Relaxed surfaces of Ba2CaSeO6 (Fm-3m)

Miller indices refer to the conventional cell with roughly a = 8.2 Å. A slab's termination, or an adsorbate's site, needn't be the most stable one. Unless it was free, the lattice is the bulk crystal's, which may come from another functional.

A (100) slab (6 Ba, 3 Ca, 18 O and 3 Se atoms), relaxed in r2SCAN with the first 10 atoms held:
30
Lattice="5.8006 0 0 0 5.8006 0 0 0 26.2881" pbc="T T F"
Se 0 0 12.002
O 1.285 1.285 12.002
O 4.516 1.285 12.002
Ca 2.9 2.9 12.002
O 1.285 4.516 12.002
O 4.516 4.516 12.002
O 0 0 13.819
Ba 2.9 0 14.052
Ba 0 2.9 14.052
O 2.9 2.9 14.286
Ca 0 0 7.75
O 1.659 1.659 7.92
O 4.142 1.659 7.92
O 1.659 4.142 7.92
O 4.142 4.142 7.92
Se 2.9 2.9 8.115
O 2.9 2.9 9.833
Ba 2.9 0 9.904
Ba 0 2.9 9.904
O 0 0 10.129
O 1.618 1.618 16.114
O 4.183 1.618 16.114
Se 2.9 2.9 16.119
O 1.618 4.183 16.114
O 4.183 4.183 16.114
Ca 0 0 16.157
O 2.9 2.9 17.938
Ba 2.9 0 18.061
Ba 0 2.9 18.061
O 0 0 18.365

A (110) slab (8 Ba, 4 Ca, 24 O and 4 Se atoms), relaxed in r2SCAN:
40
Lattice="5.8006 0 0 0 8.2033 0 0 0 27.7321" pbc="T T F"
O 0.74 0 8.115
O 5.061 0 8.115
Ca 2.9 0 9.046
Ba 0 1.937 9.612
O 2.9 2.179 9.604
Se 2.9 4.102 9.587
O 2.9 6.025 9.604
Ba 0 6.267 9.612
O 1.548 4.102 10.695
O 4.253 4.102 10.695
O 1.284 0 11.169
O 4.516 0 11.169
Se 0 0 12.443
O 0 1.83 12.438
Ba 2.9 1.964 12.372
Ca 0 4.102 12.447
Ba 2.9 6.24 12.372
O 0 6.373 12.438
O 1.278 0 13.736
O 4.523 0 13.736
O 1.622 4.102 13.997
O 4.178 4.102 13.997
Ca 2.9 0 15.285
O 2.9 2.272 15.294
Se 2.9 4.102 15.289
O 2.9 5.932 15.294
Ba 0 2.138 15.36
Ba 0 6.065 15.36
O 1.616 4.102 16.563
O 4.185 4.102 16.563
O 1.353 0 17.037
O 4.448 0 17.037
Se 0 0 18.145
O 0 1.923 18.129
Ba 2.9 2.165 18.12
Ba 2.9 6.038 18.12
O 0 6.28 18.129
Ca 0 4.102 18.686
O 2.16 4.102 19.617
O 3.64 4.102 19.617

A (210) slab (12 Ba, 6 Ca, 36 O and 6 Se atoms), relaxed in r2SCAN:
60
Lattice="8.2033 0 0 -4.1017 9.1716 0 0 0 26.8059" pbc="T T F"
O 0.099 4.035 8.003
Ba 1.943 8.57 8.089
O 4.433 1.19 8.725
O 1.885 5.642 8.714
Ca 4.202 5.652 8.926
O -1.733 5.428 8.951
Se 0.074 5.405 8.991
O -0.106 0.82 9.075
O 0.037 7.12 9.384
Ba 2.047 2.518 9.499
Ba 6.205 2.714 9.764
O 4.048 7.545 9.871
Ca 4.022 0.017 10.575
O 0.192 4.739 10.56
O 1.779 0.043 10.689
Se 8.191 0.013 10.655
O 2.245 9.124 10.724
O 4.075 4.438 10.758
O -0.038 1.64 11.485
Ba 2.09 6.445 11.611
Ba -2.049 6.474 11.595
O 4.098 2.035 11.702
O 4.114 8.364 12.289
O 5.924 3.696 12.42
Ca 0.022 3.634 12.516
O 2.3 3.673 12.479
Se 4.101 3.665 12.452
O -0.039 8.085 12.684
O 4.117 5.33 13.204
Ba 2.072 0.93 13.413
Ba 6.132 0.905 13.393
O -0.015 5.676 13.602
O 4.141 2.921 14.122
O 1.802 7.333 14.327
Ca 4.08 7.372 14.29
O -1.822 7.309 14.386
Se 0.001 7.341 14.354
O -0.013 2.642 14.517
O 0.004 8.971 15.103
Ba 6.151 4.532 15.211
Ba 2.012 4.561 15.195
O 0.038 0.195 15.321
O 0.026 6.568 16.048
O 6.425 1.792 16.117
O 1.856 1.882 16.082
Se 0.012 1.821 16.151
Ca 4.182 1.817 16.231
O 3.91 6.267 16.246
O 0.054 3.461 16.935
Ba -2.104 8.292 17.042
Ba 2.054 8.488 17.306
O 4.065 3.886 17.422
O 0.106 1.014 17.731
Se 4.028 5.601 17.815
Ca -0.1 5.354 17.88
O -2.369 5.578 17.855
O 3.771 0.644 18.081
O 2.217 5.364 18.092
Ba 2.158 2.436 18.717
O 4.002 6.971 18.803

A (111) slab (12 Ba, 6 Ca, 36 O and 6 Se atoms), relaxed in r2SCAN:
60
Lattice="5.8006 0 0 0 10.047 0 0 0 30.0086" pbc="T T F"
Ca 0 3.359 8.15
O 1.604 4.258 9.123
O 4.197 4.258 9.123
O 0 1.532 9.173
O 2.9 6.491 9.236
Ba 0 6.901 9.185
Ba 2.9 1.445 9.253
O 1.287 9.324 9.289
O 4.513 9.324 9.289
Se 2.9 5.033 10.181
Se 0 10.042 10.245
O 2.9 3.509 11.215
O 1.276 0.797 11.319
O 4.524 0.797 11.319
O 1.587 5.723 11.283
O 4.213 5.723 11.283
Ba 2.9 8.335 11.349
O 0 8.572 11.368
Ba 0 3.363 11.502
Ca 2.9 1.675 12.67
Ca 0 6.696 12.655
Ba 2.9 5.041 13.794
Ba 0 10.03 13.804
O 1.285 2.617 13.953
O 4.515 2.617 13.953
O 0 4.835 13.965
O 1.616 7.622 13.96
O 4.184 7.622 13.96
O 2.9 9.854 13.952
Se 0 3.349 15.004
Se 2.9 8.372 15.004
O 0 1.863 16.043
O 1.616 9.123 16.049
O 4.184 9.123 16.049
O 1.285 4.081 16.055
O 4.515 4.081 16.055
O 2.9 6.891 16.057
Ba 2.9 1.657 16.214
Ba 0 6.715 16.204
Ca 2.9 5.023 17.338
Ca 0 0.002 17.353
Ba 0 3.335 18.507
O 0 8.173 18.64
O 1.587 0.975 18.725
O 4.213 0.975 18.725
O 1.276 5.901 18.689
O 4.524 5.901 18.689
Ba 2.9 8.41 18.66
O 2.9 3.189 18.794
Se 2.9 1.665 19.827
Se 0 6.703 19.764
O 1.287 7.421 20.72
O 4.513 7.421 20.72
O 2.9 0.207 20.773
O 0 5.166 20.836
Ba 2.9 5.253 20.756
Ba 0 9.844 20.823
O 1.604 2.44 20.886
O 4.197 2.44 20.886
Ca 0 3.339 21.858

A (100) slab (24 Ba, 12 Ca, 72 O and 12 Se atoms), relaxed in r2SCAN:
120
Lattice="8.2033 0 0 0 16.4066 0 0 0 28.105" pbc="T T F"
Ca 4.102 4.414 7.805
O 0 5.733 7.79
O 4.102 6.572 7.79
Ca 0 7.891 7.805
O 0 2.35 7.889
O 4.102 9.955 7.889
O 1.821 4.05 8.02
O 6.383 4.05 8.02
O 2.281 8.255 8.02
O 5.922 8.255 8.02
Se 0 4.022 8.156
Se 4.102 8.283 8.156
O 0 12.318 9.754
O 4.102 16.394 9.754
Ba 2.056 1.899 9.892
Ba 6.148 1.899 9.892
O 0 4.127 9.861
O 4.102 8.178 9.861
Ba 2.046 10.406 9.892
Ba 6.157 10.406 9.892
Ba 2.051 6.152 9.971
Ba 6.152 6.152 9.971
Ba 2.051 14.356 10.048
Ba 6.152 14.356 10.048
O 4.102 4.07 10.069
O 0 8.235 10.069
O 4.102 12.384 10.2
O 0 16.327 10.2
O 2.289 4.08 11.939
Se 4.102 4.08 11.948
O 5.915 4.08 11.939
O 4.102 5.907 11.924
O 0 6.398 11.924
Se 0 8.225 11.948
O 1.813 8.225 11.939
O 6.39 8.225 11.939
Ca 4.102 0.005 11.968
O 0 1.796 11.963
O 4.102 2.283 11.953
O 0 10.022 11.953
O 4.102 10.509 11.963
Ca 0 12.3 11.968
O 2.286 12.335 12.023
Se 4.102 12.325 11.998
O 5.917 12.335 12.023
Se 0 16.386 11.998
O 1.815 16.376 12.023
O 6.388 16.376 12.023
Ca 0 4.068 12.059
Ca 4.102 8.237 12.059
O 4.102 14.141 12.06
O 0 14.571 12.06
O 0 0.022 13.821
O 4.102 4.099 13.765
O 0 8.206 13.765
O 4.102 12.283 13.821
Ba 2.051 6.152 14.027
Ba 6.152 6.152 14.027
Ba 2.076 2.051 14.052
Ba 6.127 2.051 14.052
Ba 2.025 10.254 14.052
Ba 6.178 10.254 14.052
Ba 2.051 14.356 14.078
Ba 6.152 14.356 14.078
O 4.102 0.002 14.34
O 0 4.08 14.284
O 4.102 8.225 14.284
O 0 12.303 14.34
Ca 0 0.033 16.046
O 0 5.937 16.045
O 4.102 6.368 16.045
Ca 4.102 12.272 16.046
O 0 2.305 16.142
Se 0 4.122 16.107
O 1.815 4.132 16.082
Ca 4.102 4.097 16.137
O 6.388 4.132 16.082
Ca 0 8.208 16.137
O 2.286 8.173 16.082
Se 4.102 8.183 16.107
O 5.917 8.173 16.082
O 4.102 10 16.142
O 2.289 0.022 16.166
Se 4.102 0.022 16.157
O 5.915 0.022 16.166
O 4.102 1.819 16.152
O 0 10.486 16.152
Se 0 12.283 16.157
O 1.813 12.283 16.166
O 6.39 12.283 16.166
O 0 14.11 16.181
O 4.102 14.602 16.181
O 0 4.181 17.905
O 4.102 8.124 17.905
O 4.102 0.032 18.036
O 0 12.273 18.036
Ba 2.051 6.152 18.057
Ba 6.152 6.152 18.057
Ba 2.051 14.356 18.134
Ba 6.152 14.356 18.134
Ba 2.056 2.203 18.213
Ba 6.148 2.203 18.213
Ba 2.046 10.102 18.213
Ba 6.157 10.102 18.213
O 4.102 12.33 18.244
O 0 16.381 18.244
O 4.102 4.114 18.351
O 0 8.191 18.351
Se 0 0.079 19.949
Se 4.102 12.226 19.949
O 1.821 0.052 20.085
O 6.383 0.052 20.085
O 2.281 12.253 20.085
O 5.922 12.253 20.085
O 0 1.752 20.216
O 4.102 10.553 20.216
Ca 0 12.617 20.3
O 4.102 13.936 20.315
O 0 14.775 20.315
Ca 4.102 16.095 20.3
